Relaxed point defects in Er2Se3O9 (P-1)

Each is one defect in a periodic cell, named by the atoms that it adds and removes. Nearby atoms may have rearranged, and its site needn't be the most stable one. Unless it was free, the lattice is the bulk crystal's, which may come from another functional.

One O vacancy (Er12O53Se18, charge +2), loosely relaxed in r2SCAN:
83
Lattice="-0.213 -5.5647 8.1822 -0.6731 9.0971 8.1659 -10.2007 -7.3125 -0.0011" pbc="T T T"
O -3.498 -2.923 0.998
O -8.265 -4.895 1.23
O -5.766 -4.699 1.383
Se -0.668 -1.378 1.591
O -0.28 0.062 2.507
O -7.257 -2.466 2.876
O -3.497 0.544 2.867
Er -6.932 -4.673 3.378
Se -3.689 -1.007 3.448
O -9.153 -4.893 3.676
O -4.701 -4.419 3.695
O -1.386 2.923 3.732
O -8.232 -8.298 4.405
O -4.985 -0.876 4.569
O -2.463 -1.069 4.694
Se -3.406 -4.536 4.85
Er -0.223 -1.058 4.786
Er -7.254 -1.01 4.813
Se -10.324 -4.545 4.875
O -7.13 -3.263 5.34
O -10.277 -10.518 5.379
O -3.567 -6.109 5.377
O -0.475 1.191 5.475
O -6.815 -5.733 5.626
O -3.742 1.682 5.702
Er -6.877 -7.923 6.174
Se -6.472 -4.303 6.538
Er -10.68 -0.55 6.466
Er -3.74 -0.452 6.568
Se -3.362 3.119 6.579
O -9 -7.663 6.779
O -8.458 -0.841 6.773
O -5.959 -0.641 6.914
O -3.706 -2.49 7.246
O -1.239 -0.691 7.152
O -0.574 4.717 7.166
O -7.165 -9.735 7.255
Se -10.263 -6.883 7.555
O -7.589 -4.401 7.802
O -0.737 -4.152 7.833
O -4.542 3.263 7.773
Se -3.587 -7.429 7.892
Se -7.312 -0.202 7.879
Se -7.569 3.754 8.434
Se -3.707 -3.622 8.474
Se -0.629 3.68 8.48
O -10.343 0.298 8.593
O -3.431 0.442 8.581
O -7.269 -1.357 9.088
O -9.447 -7.354 9.436
O -5.083 -3.209 9.421
O -1.936 4.272 9.422
O -9.626 -3.032 9.54
O -2.579 -2.947 9.602
Se -7.73 -7.056 9.689
Er -7.404 -3.357 9.829
Se -4.587 0.512 9.802
Er -0.43 -3.45 9.935
Er -4.181 4.102 9.855
O -7.654 -5.597 10.572
O -4.186 1.927 10.697
O -7.537 2.276 10.864
O -4.023 -0.571 11.019
O -0.647 2.298 11.009
O -0.856 6.697 11.053
Se -7.712 0.686 11.32
Er -10.869 -2.864 11.541
Er -3.923 -2.812 11.544
Se -0.822 0.716 11.502
O -6.134 -3.05 11.742
O -8.594 -2.651 11.827
O -2.894 4.454 11.775
O -6.423 0.534 12.49
O -9.727 -6.758 12.65
O -1.977 0.878 12.781
Se -7.321 -2.84 12.981
Er -4.151 0.814 12.962
O -7.588 -4.401 13.495
O -4.095 -1.416 13.477
O -10.909 -3.914 13.877
Se -10.452 -2.528 14.775
O -5.471 1.081 14.973
O -2.958 1.057 15.134

One O vacancy (Er12O53Se18, charge +1, atomic moments summing to 0.7 μB), loosely relaxed in r2SCAN:
83
Lattice="-0.213 -5.5647 8.1822 -0.6731 9.0971 8.1659 -10.2007 -7.3125 -0.0011" pbc="T T T"
O -3.478 -2.959 0.97
O -8.256 -4.825 1.224
O -5.746 -4.734 1.395
Se -0.682 -1.381 1.566
O -0.286 0.067 2.459
O -3.492 0.596 2.811
O -6.972 -2.371 2.959
Se -3.843 -0.958 3.319
Er -6.929 -4.593 3.392
O -9.146 -4.72 3.609
O -4.677 -4.426 3.698
O -1.409 2.936 3.667
O -2.564 -1.227 4.448
O -8.294 -8.232 4.483
O -5.003 -0.735 4.573
Se -10.352 -4.588 4.843
Se -3.367 -4.536 4.829
Er -0.322 -1.028 4.767
Er -7.225 -0.956 4.859
O -10.281 -10.551 5.324
O -0.389 1.139 5.289
O -7.058 -3.229 5.386
O -6.922 -5.725 5.666
O -3.681 1.68 5.678
Er -7.023 -7.9 6.289
Er -10.691 -0.583 6.446
Er -3.731 -0.479 6.487
Se -6.454 -4.321 6.562
Se -3.329 3.114 6.565
O -1.509 -0.878 6.729
O -4.867 -7.956 6.828
O -8.465 -0.81 6.804
O -9.212 -7.945 6.947
O -5.97 -0.596 6.948
O -7.092 -9.803 7.238
O -3.841 -2.528 7.184
O -0.544 4.7 7.181
O -0.726 -4.112 7.807
O -4.505 3.204 7.771
Se -3.604 -7.44 7.878
O -7.532 -4.325 7.856
Se -7.327 -0.149 7.904
Se -0.375 -0.446 7.961
Se -3.742 -3.596 8.462
O -10.386 0.317 8.537
Se -0.578 3.61 8.452
Se -7.572 3.736 8.462
O -3.368 0.35 8.574
O -7.286 -1.271 9.145
O -5.083 -3.142 9.441
O -1.908 4.18 9.387
O -9.604 -3.079 9.538
O -2.582 -2.875 9.526
O -9.166 -7.071 9.661
Se -7.508 -6.91 9.799
Se -4.564 0.493 9.753
Er -4.157 4.076 9.838
Er -0.438 -3.432 9.93
Er -7.375 -3.298 9.864
O -7.367 -5.466 10.723
O -4.174 1.911 10.656
O -7.574 2.322 10.921
O -4.073 -0.567 11.021
O -0.654 2.297 11.036
O -0.818 6.692 10.996
Se -7.759 0.742 11.408
Er -10.853 -2.865 11.513
Er -3.905 -2.789 11.534
Se -0.765 0.702 11.493
O -2.875 4.44 11.737
O -6.117 -2.982 11.782
O -8.588 -2.63 11.84
O -6.486 0.592 12.588
O -9.691 -6.73 12.666
O -1.969 0.805 12.752
Se -7.315 -2.781 13.006
Er -4.17 0.814 12.955
O -4.105 -1.414 13.486
O -4.203 2.986 13.521
O -7.578 -4.331 13.561
O -10.93 -3.94 13.877
Se -10.458 -2.533 14.737
O -3.005 1.023 15.085

One Er vacancy (Er11O54Se18, charge -3), loosely relaxed in r2SCAN:
83
Lattice="-0.213 -5.5647 8.1822 -0.6731 9.0971 8.1659 -10.2007 -7.3125 -0.0011" pbc="T T T"
O -8.188 -4.978 1.202
O -5.711 -4.761 1.37
Se -0.653 -1.334 1.607
O -0.255 0.112 2.445
O -6.894 -6.778 2.841
O -7.189 -2.365 2.821
O -3.435 0.665 3.034
Se -3.825 -0.965 3.233
Er -6.949 -4.584 3.332
O -9.158 -4.784 3.579
O -4.677 -4.362 3.644
O -1.384 3.081 3.71
O -2.412 -1.507 4.041
O -4.997 -0.984 4.439
O -8.329 -8.16 4.613
Se -10.327 -4.578 4.834
Se -3.367 -4.42 4.796
Er -7.117 -0.98 4.849
Er -0.419 -1.016 4.794
O -10.256 -10.554 5.28
O -7.146 -3.231 5.263
O -0.49 1.167 5.276
O -3.61 -5.955 5.422
O -3.821 1.859 5.518
O -6.954 -5.675 5.663
Er -7.012 -7.805 6.528
Se -6.556 -4.234 6.537
Er -10.685 -0.515 6.456
Se -3.338 3.101 6.525
O -1.338 -1.048 6.797
O -8.521 -0.71 6.82
O -6.062 -0.912 6.891
O -9.087 -7.735 7.086
O -3.808 -3.018 7.143
O -0.616 4.749 7.173
O -7.722 -4.116 7.755
O -0.729 -4.145 7.763
Se -7.226 -0.183 7.849
O -4.472 3.143 7.805
Se -3.603 -7.448 7.911
Se -0.404 -0.174 7.884
Se -0.559 3.641 8.431
Se -7.505 3.663 8.424
O -10.412 0.383 8.51
O -6.597 -6.968 8.612
Se -3.769 -3.827 8.559
O -4.034 6.018 9.061
O -10.424 -8.546 9.199
O -7.314 -1.182 9.214
O -2.504 0.801 9.347
O -1.887 4.131 9.406
O -5.156 -3.251 9.461
O -9.601 -2.996 9.502
O -2.656 -2.943 9.582
Se -4.091 0.535 9.716
Se -7.821 -6.805 9.766
Er -7.349 -3.243 9.838
Er -0.474 -3.25 9.84
Er -4.156 4.018 9.847
O -7.378 -5.414 10.677
O -4.413 1.926 10.748
O -10.611 -4.996 10.995
O -10.865 -0.602 10.965
O -4.06 -0.536 11.084
Er -10.846 -2.831 11.488
Se -0.748 0.753 11.498
Er -3.898 -2.776 11.574
Se -7.8 0.758 11.555
O -2.857 4.358 11.726
O -6.132 -2.824 11.762
O -8.598 -2.648 11.851
O -9.701 -6.748 12.7
O -6.52 0.617 12.713
O -1.984 1.009 12.687
Se -7.31 -2.765 13.007
Er -4.224 0.912 12.959
O -7.465 -4.343 13.514
O -4.029 -1.223 13.586
O -10.875 -3.919 13.831
Se -10.446 -2.511 14.719
O -5.441 1.086 14.954
O -2.938 1.234 15.086
O -7.738 -0.786 15.357

One Er vacancy (Er11O54Se18, charge -2, atomic moments summing to 0.9 μB), loosely relaxed in r2SCAN:
83
Lattice="-0.213 -5.5647 8.1822 -0.6731 9.0971 8.1659 -10.2007 -7.3125 -0.0011" pbc="T T T"
O -3.385 -3.02 0.966
O -8.183 -4.983 1.198
O -5.705 -4.773 1.358
Se -0.629 -1.329 1.604
O -0.256 0.114 2.462
O -6.88 -6.79 2.828
O -7.177 -2.364 2.836
O -3.44 0.647 2.938
Er -6.943 -4.601 3.323
Se -3.802 -0.95 3.314
O -9.155 -4.781 3.581
O -4.672 -4.351 3.641
O -1.392 3.059 3.693
O -2.419 -1.503 4.095
O -4.987 -0.962 4.489
O -8.299 -8.178 4.594
Se -10.334 -4.578 4.826
Se -3.375 -4.446 4.795
Er -0.345 -1.012 4.807
Er -7.178 -0.992 4.856
O -10.259 -10.555 5.289
O -7.149 -3.242 5.261
O -0.491 1.169 5.277
O -3.627 -5.981 5.417
O -3.806 1.819 5.482
O -6.935 -5.684 5.67
Er -7.007 -7.825 6.521
Se -6.555 -4.239 6.535
Er -10.683 -0.511 6.48
Se -3.323 3.055 6.515
O -1.37 -1.042 6.767
O -8.506 -0.712 6.829
O -6.048 -0.943 6.862
O -9.116 -7.783 7.031
O -3.783 -2.814 7.124
O -0.621 4.745 7.174
O -7.713 -4.122 7.76
O -0.766 -4.14 7.769
Se -7.195 -0.193 7.84
O -4.464 3.129 7.779
Se -3.613 -7.437 7.928
Se -0.413 -0.184 7.856
Se -7.501 3.65 8.415
Se -0.571 3.645 8.437
Se -3.769 -3.672 8.531
O -10.365 0.395 8.529
O -6.612 -6.976 8.609
O -10.443 -8.551 9.175
O -7.278 -1.187 9.208
O -2.559 0.794 9.307
O -5.154 -3.206 9.438
O -1.901 4.137 9.407
O -9.614 -2.989 9.511
O -2.656 -2.893 9.591
Se -4.127 0.54 9.708
Se -7.821 -6.811 9.776
Er -0.438 -3.254 9.841
Er -7.391 -3.242 9.843
Er -4.156 4.015 9.828
O -7.376 -5.415 10.684
O -4.437 1.925 10.745
O -10.631 -5 11.002
O -10.876 -0.599 10.979
O -4.08 -0.543 11.076
Er -10.849 -2.828 11.503
Se -7.763 0.744 11.541
Se -0.76 0.752 11.507
Er -3.902 -2.725 11.605
O -6.126 -2.846 11.747
O -2.867 4.357 11.731
O -8.593 -2.655 11.858
O -9.713 -6.746 12.714
O -6.5 0.608 12.716
O -1.988 0.999 12.704
Se -7.296 -2.778 13.004
Er -4.228 0.892 12.963
O -7.445 -4.355 13.511
O -4.011 -1.265 13.573
O -10.884 -3.92 13.842
Se -10.467 -2.512 14.735
O -5.432 1.055 14.977
O -2.938 1.226 15.128
O -7.738 -0.808 15.344

One Se vacancy (Er12O54Se17, charge -4), loosely relaxed in r2SCAN:
83
Lattice="-0.213 -5.5647 8.1822 -0.6731 9.0971 8.1659 -10.2007 -7.3125 -0.0011" pbc="T T T"
O -8.321 -5.128 0.991
O -3.452 -2.909 1.038
O -5.752 -4.803 1.504
Se -0.683 -1.26 1.596
O -0.276 0.159 2.47
O -7.201 -2.269 2.704
O -3.491 0.55 2.794
Se -3.811 -0.988 3.374
O -9.117 -4.752 3.526
O -1.391 2.97 3.633
O -4.561 -4.35 3.716
Er -6.816 -4.62 3.855
O -2.532 -1.171 4.53
O -8.255 -8.321 4.577
O -4.981 -0.692 4.584
Se -10.28 -4.54 4.762
Er -7.217 -1.135 4.753
Er -0.226 -0.986 4.849
Se -3.396 -4.565 4.951
O -6.917 -3.043 5.185
O -10.331 -10.55 5.317
O -0.373 1.211 5.302
O -6.707 -5.964 5.386
O -3.598 1.69 5.691
Er -6.921 -7.669 6.425
Er -10.649 -0.599 6.524
Er -3.733 -0.458 6.509
Se -3.188 3.116 6.589
O -1.503 -0.756 6.811
O -8.412 -0.744 6.79
O -9.22 -7.924 6.927
O -5.876 -0.396 7.016
O -10.584 -2.664 7.104
O -3.856 -2.495 7.204
O -0.832 -4.151 7.744
O -4.379 3.249 7.767
Se -3.596 -7.466 7.887
Se -10.534 -7.405 7.89
Se -7.3 -0.043 7.887
O -8.591 -4.265 8.15
Se -10.274 -3.735 8.394
Se -3.853 -3.634 8.425
Se -7.454 3.687 8.45
O -6.579 -6.832 8.518
O -10.362 0.337 8.588
O -3.355 0.395 8.594
O -7.204 -1.195 9.106
O -10.541 -8.495 9.163
O -5.174 -3.177 9.407
O -2.679 -3.011 9.524
O -9.668 -2.633 9.592
O -1.96 4.192 9.558
Se -7.797 -6.7 9.679
Er -7.499 -3.254 9.784
Er -0.381 -3.269 9.791
Se -4.546 0.506 9.784
Er -4.015 4.112 9.896
O -7.32 -5.339 10.634
O -4.133 1.893 10.712
O -7.559 2.016 10.771
O -10.578 -4.99 11.049
O -4.023 -0.597 11.008
O -0.896 6.806 11.061
Er -0.744 4.529 11.38
Er -3.892 -2.83 11.519
Se -7.743 0.541 11.488
Se -0.77 0.774 11.529
O -6.083 -2.926 11.78
O -8.578 -2.653 11.806
O -2.844 4.391 11.935
O -6.402 0.458 12.608
O -9.749 -6.833 12.704
O -1.978 0.977 12.748
Se -7.315 -2.76 12.992
Er -4.213 0.795 12.982
O -3.918 -1.416 13.481
O -7.528 -4.296 13.576
O -4.243 2.934 13.576
O -10.895 -3.974 13.918
Se -10.489 -2.528 14.733
O -5.37 0.918 14.957
O -2.885 1.069 15.185
O -7.659 -0.725 15.416

One Se vacancy (Er12O54Se17, charge -3, atomic moments summing to 0.9 μB), loosely relaxed in r2SCAN:
83
Lattice="-0.213 -5.5647 8.1822 -0.6731 9.0971 8.1659 -10.2007 -7.3125 -0.0011" pbc="T T T"
O -3.421 -2.903 1.029
O -8.243 -4.978 1.095
O -5.702 -4.744 1.364
Se -0.655 -1.265 1.604
O -0.248 0.167 2.459
O -7.113 -2.31 2.723
O -3.551 0.526 2.815
Se -3.789 -1.031 3.372
O -9.17 -4.73 3.503
Er -6.891 -4.571 3.512
O -4.624 -4.416 3.615
O -1.429 2.969 3.643
O -2.504 -1.164 4.526
O -8.238 -8.176 4.594
O -4.968 -0.836 4.599
Se -10.312 -4.531 4.763
Er -7.18 -1.269 4.845
Se -3.497 -4.537 4.898
Er -0.229 -0.976 4.853
O -6.957 -3.261 5.152
O -10.295 -10.536 5.328
O -6.836 -5.769 5.333
O -0.382 1.218 5.3
O -3.628 -6.131 5.39
O -3.626 1.662 5.682
Er -6.93 -7.634 6.482
Er -10.631 -0.613 6.528
Er -3.718 -0.498 6.51
Se -3.202 3.09 6.573
O -8.404 -0.856 6.833
O -1.488 -0.764 6.812
O -9.205 -7.867 6.946
O -5.895 -0.55 6.988
O -10.575 -2.678 7.117
O -7.064 -9.715 7.191
O -3.839 -2.544 7.194
O -0.789 -4.148 7.753
O -4.379 3.226 7.764
Se -10.545 -7.391 7.9
Se -3.575 -7.444 7.897
Se -7.281 -0.117 7.894
O -8.568 -4.269 8.163
Se -10.253 -3.737 8.411
Se -3.869 -3.672 8.426
Se -7.482 3.777 8.377
O -6.587 -6.812 8.528
O -10.344 0.335 8.584
O -3.364 0.351 8.596
O -10.532 -8.494 9.161
O -7.192 -1.196 9.174
O -5.188 -3.194 9.397
O -2.691 -3.057 9.528
O -9.652 -2.644 9.618
O -1.943 4.21 9.574
Se -7.781 -6.721 9.727
Er -7.5 -3.275 9.813
Er -0.417 -3.259 9.788
Se -4.542 0.513 9.795
Er -3.986 4.104 9.87
O -7.309 -5.38 10.683
O -4.092 1.893 10.713
O -7.55 2.212 10.856
O -4.066 -0.597 11.031
O -10.571 -4.986 11.052
O -0.845 6.82 11.075
Er -0.756 4.529 11.4
Er -3.913 -2.846 11.521
Se -7.721 0.7 11.522
Se -0.725 0.772 11.533
O -6.094 -2.959 11.804
O -8.582 -2.676 11.85
O -2.878 4.467 11.95
O -9.696 -6.827 12.707
O -6.41 0.649 12.66
O -1.939 0.955 12.752
Se -7.325 -2.881 13.018
Er -4.167 0.81 13.003
O -7.53 -4.453 13.509
O -3.95 -1.425 13.485
O -10.894 -3.972 13.91
Se -10.468 -2.535 14.725
O -5.388 0.977 14.977
O -2.896 1.085 15.143

One interstitial O atom (Er12O55Se18, charge -2), loosely relaxed in r2SCAN:
85
Lattice="-0.213 -5.5647 8.1822 -0.6731 9.0971 8.1659 -10.2007 -7.3125 -0.0011" pbc="T T T"
O -8.212 -4.959 1.204
O -5.704 -4.661 1.394
Se -0.692 -1.237 1.638
O -0.226 0.16 2.526
O -3.496 0.516 2.885
O -7.198 -2.352 3.047
Se -3.711 -1.072 3.381
Er -6.942 -4.5 3.475
O -9.191 -4.664 3.583
O -4.635 -4.34 3.649
O -1.451 2.954 3.699
O -8.245 -8.16 4.508
O -4.948 -0.924 4.579
O -2.463 -1.082 4.665
Se -10.352 -4.496 4.836
Se -3.418 -4.549 4.848
Er -7.183 -1.151 4.894
Er -0.256 -0.938 4.879
O -10.286 -10.512 5.327
O -3.726 -6.11 5.349
O -7.069 -5.659 5.414
O -6.969 -3.244 5.377
O -0.361 1.257 5.395
O -3.744 1.63 5.697
Er -6.948 -7.734 6.414
Er -3.698 -0.551 6.516
Er -10.677 -0.501 6.524
Se -3.331 3.038 6.596
Se -6.612 -4.513 6.697
O -9.189 -7.982 6.902
O -8.459 -0.808 6.891
O -1.459 -0.734 6.911
O -5.934 -0.636 6.99
O -7.077 -9.784 7.233
O -3.796 -2.597 7.219
O -0.706 4.779 7.224
O -7.869 -3.9 7.696
O -6.675 -6.112 7.75
O -0.756 -4.102 7.786
O -4.515 3.17 7.79
Se -3.596 -7.484 7.922
Se -10.44 -7.413 7.931
Se -7.28 -0.159 7.949
Se -3.806 -3.707 8.47
Se -0.543 3.664 8.465
Se -7.494 3.75 8.45
O -3.375 0.343 8.611
O -10.391 0.371 8.605
O -3.796 6.006 9.075
O -10.424 -8.482 9.219
O -7.232 -1.237 9.23
O -5.145 -3.226 9.427
O -1.913 3.993 9.447
O -2.658 -3.03 9.568
O -9.661 -2.889 9.556
Se -7.086 -6.96 9.744
Er -7.436 -3.363 9.789
Se -4.553 0.462 9.809
O -5.418 -6.971 9.876
Er -0.425 -3.235 9.863
Er -4.166 4.058 9.87
O -7.534 -5.473 10.507
O -4.148 1.882 10.698
O -7.465 2.35 10.922
O -10.655 -4.985 11.067
O -4.044 -0.613 11.057
O -0.911 6.759 11.051
Er -3.92 -2.888 11.537
Er -10.863 -2.81 11.535
Se -7.699 0.795 11.464
Se -0.691 0.755 11.567
O -6.13 -2.977 11.764
O -2.864 4.342 11.813
O -8.611 -2.675 11.851
O -6.418 0.639 12.634
O -1.949 0.918 12.741
O -9.699 -6.732 12.796
Se -7.325 -2.854 12.998
Er -4.164 0.8 13.023
O -7.529 -4.421 13.511
O -4.025 -1.453 13.518
O -10.874 -3.893 13.886
Se -10.45 -2.472 14.756
O -5.4 0.89 15.019
O -2.927 1.255 15.042

One interstitial O atom (Er12O55Se18, charge -1, atomic moments summing to 0.9 μB), loosely relaxed in r2SCAN:
85
Lattice="-0.213 -5.5647 8.1822 -0.6731 9.0971 8.1659 -10.2007 -7.3125 -0.0011" pbc="T T T"
O -8.172 -4.963 1.238
O -5.684 -4.695 1.407
Se -0.67 -1.257 1.597
O -0.199 0.138 2.483
O -3.333 0.558 2.915
O -6.961 -2.384 3.094
Er -6.894 -4.567 3.423
Se -3.718 -1.009 3.377
O -9.129 -4.65 3.598
O -4.62 -4.394 3.683
O -1.399 2.95 3.717
O -8.252 -8.171 4.479
O -4.972 -0.749 4.543
O -2.513 -1.193 4.652
Se -3.353 -4.54 4.844
Er -7.197 -0.978 4.83
Er -0.297 -1.003 4.832
Se -10.304 -4.537 4.852
O -10.335 -10.564 5.291
O -0.293 1.192 5.347
O -3.618 -6.089 5.402
O -6.847 -3.176 5.378
O -7.044 -5.639 5.594
O -3.703 1.649 5.711
Er -7.056 -7.83 6.407
Er -10.69 -0.533 6.499
Er -3.715 -0.53 6.528
Se -6.557 -4.314 6.623
Se -3.318 3.065 6.609
O -9.275 -8.226 6.796
O -8.455 -0.814 6.83
O -1.508 -0.713 6.892
O -5.96 -0.586 6.947
O -7.032 -9.83 7.24
O -3.873 -2.59 7.227
O -0.613 4.736 7.197
O -7.773 -3.914 7.712
O -0.749 -4.114 7.79
O -4.507 3.174 7.8
Se -10.403 -7.478 7.862
Se -3.585 -7.451 7.936
Se -7.31 -0.151 7.917
O -7.509 -6.522 8.089
Se -3.776 -3.677 8.5
Se -0.53 3.637 8.456
Se -7.475 3.713 8.465
O -10.37 0.338 8.568
O -3.426 0.343 8.62
O -3.936 6.042 9.115
O -10.41 -8.501 9.188
O -7.237 -1.257 9.175
O -1.894 4.059 9.41
O -5.129 -3.247 9.47
O -9.619 -2.956 9.549
O -5.412 -6.541 9.641
O -2.642 -2.943 9.568
Se -7.046 -6.875 9.75
Se -4.581 0.466 9.834
Er -7.402 -3.321 9.85
Er -0.409 -3.241 9.869
Er -4.136 4.049 9.869
O -7.591 -5.489 10.641
O -4.159 1.885 10.719
O -10.7 -5.002 11.043
O -7.418 2.327 10.955
O -0.892 6.739 11.015
O -4.061 -0.606 11.08
Er -10.849 -2.822 11.511
Se -0.73 0.737 11.541
Se -7.689 0.761 11.456
Er -3.882 -2.856 11.566
O -6.112 -2.981 11.788
O -8.582 -2.607 11.845
O -2.84 4.337 11.778
O -9.696 -6.756 12.738
O -6.439 0.587 12.652
O -1.959 0.899 12.745
Se -7.309 -2.783 13.01
Er -4.178 0.809 13.042
O -7.577 -4.338 13.542
O -4.043 -1.438 13.534
O -10.87 -3.926 13.892
Se -10.464 -2.486 14.739
O -5.488 1.071 15.043
O -2.965 1.119 15.064

One interstitial Er atom (Er13O54Se18, charge +3), loosely relaxed in r2SCAN:
85
Lattice="-0.213 -5.5647 8.1822 -0.6731 9.0971 8.1659 -10.2007 -7.3125 -0.0011" pbc="T T T"
O -3.326 -2.945 0.991
Er -5.492 -2.793 1.066
O -8.125 -5.092 1.216
O -5.62 -4.955 1.464
Se -0.6 -1.357 1.571
O -0.233 0.069 2.458
O -7.025 -2.397 2.685
O -3.488 0.541 2.754
Se -3.831 -0.973 3.343
Er -6.971 -4.774 3.497
O -9.148 -4.715 3.554
O -4.604 -4.331 3.576
O -1.425 2.9 3.643
O -8.24 -8.235 4.497
O -2.561 -1.254 4.455
O -5.004 -0.719 4.565
Se -10.355 -4.583 4.8
Se -3.356 -4.553 4.793
Er -0.285 -1.041 4.751
Er -7.184 -0.89 4.909
O -10.307 -10.564 5.285
O -6.961 -3.143 5.257
O -0.346 1.149 5.295
O -7.005 -5.591 5.649
O -3.671 1.672 5.661
Er -7.146 -7.673 6.346
Er -10.586 -0.538 6.431
Er -3.711 -0.497 6.49
Se -3.263 3.106 6.518
Se -6.517 -4.168 6.565
O -9.252 -8.056 6.8
O -1.521 -0.896 6.771
O -8.415 -0.805 6.808
O -5.949 -0.536 6.969
O -3.903 -2.549 7.155
O -0.539 4.765 7.168
O -4.919 -7.537 7.288
O -6.787 -9.497 7.596
O -7.699 -3.986 7.728
Se -10.553 -7.544 7.818
O -0.768 -4.189 7.752
O -4.413 3.239 7.76
Se -3.309 -7.311 7.896
Se -7.312 -0.066 7.907
Se -10.661 -3.66 8.406
Se -3.8 -3.638 8.417
Se -7.478 3.67 8.409
O -7.165 -6.812 8.543
O -10.327 0.326 8.508
O -3.311 0.331 8.568
O -10.386 -8.623 9.091
O -7.256 -1.135 9.19
O -5.145 -3.206 9.404
O -1.821 4.117 9.366
O -9.554 -2.992 9.53
O -2.662 -2.948 9.5
Se -4.531 0.443 9.708
Er -0.487 -3.333 9.832
Er -7.351 -3.176 9.851
Er -3.911 3.883 9.856
Se -8.141 -6.73 9.961
O -4.099 1.833 10.668
O -7.488 -5.409 10.77
O -10.699 -5.045 10.941
O -4.102 -0.622 10.99
O -7.406 2.21 10.993
O -0.761 6.682 10.99
Er -10.777 -2.848 11.516
Er -3.894 -2.843 11.508
Se -0.749 0.708 11.474
Se -7.614 0.65 11.553
O -6.1 -2.975 11.8
O -2.798 4.319 11.778
O -8.546 -2.555 11.852
O -9.619 -6.776 12.591
O -1.911 0.897 12.726
O -6.414 0.629 12.83
Er -4.123 0.785 12.851
Se -7.289 -2.746 13.021
O -4.056 -1.411 13.459
O -4.324 2.969 13.46
O -7.583 -4.284 13.59
O -10.805 -3.936 13.845
Se -10.46 -2.497 14.724
O -3.032 0.948 14.972

One interstitial Er atom (Er13O54Se18, charge +2, atomic moments summing to 0.8 μB), loosely relaxed in r2SCAN:
85
Lattice="-0.213 -5.5647 8.1822 -0.6731 9.0971 8.1659 -10.2007 -7.3125 -0.0011" pbc="T T T"
O -3.439 -2.95 1.034
O -8.152 -5.105 1.237
Er -5.666 -2.686 1.184
O -5.628 -4.898 1.507
Se -0.61 -1.383 1.563
O -0.236 0.048 2.439
O -3.458 0.573 2.742
O -6.828 -2.539 2.904
Se -3.827 -0.945 3.316
O -9.14 -4.746 3.595
Er -6.927 -4.651 3.553
O -4.548 -4.449 3.681
O -1.407 2.93 3.653
O -2.559 -1.251 4.429
O -8.241 -8.212 4.465
O -4.993 -0.664 4.532
Er -7.186 -1.07 4.661
Er -0.281 -1.055 4.735
Se -10.351 -4.603 4.821
Se -3.276 -4.604 4.85
O -10.307 -10.584 5.286
O -0.403 1.126 5.287
O -6.855 -3.174 5.392
O -7.043 -5.603 5.715
O -3.669 1.672 5.675
Er -7.134 -7.712 6.33
Er -10.572 -0.567 6.419
Er -3.731 -0.506 6.47
Se -3.274 3.102 6.542
Se -6.496 -4.242 6.671
O -8.39 -0.853 6.703
O -1.542 -0.942 6.742
O -9.271 -8.083 6.77
O -5.907 -0.551 6.952
O -3.881 -2.574 7.142
O -0.536 4.745 7.178
O -4.952 -7.565 7.256
O -6.85 -9.487 7.636
O -0.743 -4.196 7.763
O -7.693 -3.964 7.806
Se -0.378 -0.264 7.783
Se -7.312 -0.047 7.771
O -4.43 3.233 7.776
Se -3.375 -7.365 7.909
O -7.207 -6.751 8.448
Se -10.672 -3.662 8.432
Se -3.789 -3.625 8.437
O -10.343 0.293 8.495
Se -7.473 3.693 8.467
O -3.31 0.333 8.556
O -10.415 -8.618 9.081
O -7.301 -1.037 9.132
O -5.125 -3.133 9.416
O -1.836 4.108 9.385
O -2.636 -2.932 9.502
Se -8.391 -6.209 9.593
O -9.564 -2.981 9.552
Se -4.519 0.452 9.711
Er -0.451 -3.331 9.847
Er -7.337 -3.038 9.862
Er -3.96 3.93 9.883
O -7.468 -5.281 10.671
O -4.097 1.846 10.661
O -7.398 2.237 10.95
O -10.616 -5.092 10.952
O -4.063 -0.607 10.996
O -0.763 6.66 10.986
Er -10.762 -2.875 11.529
Er -3.875 -2.823 11.516
Se -7.61 0.688 11.515
Se -0.771 0.664 11.48
O -6.083 -2.914 11.805
O -2.758 4.268 11.79
O -8.536 -2.528 11.883
O -9.683 -6.886 12.608
O -1.93 0.931 12.724
O -6.407 0.652 12.798
Er -4.132 0.774 12.881
Se -7.282 -2.836 13.039
O -7.566 -4.423 13.436
O -4.054 -1.419 13.47
O -4.196 2.926 13.568
O -10.776 -3.95 13.86
Se -10.439 -2.502 14.731
O -3.066 0.856 15.026
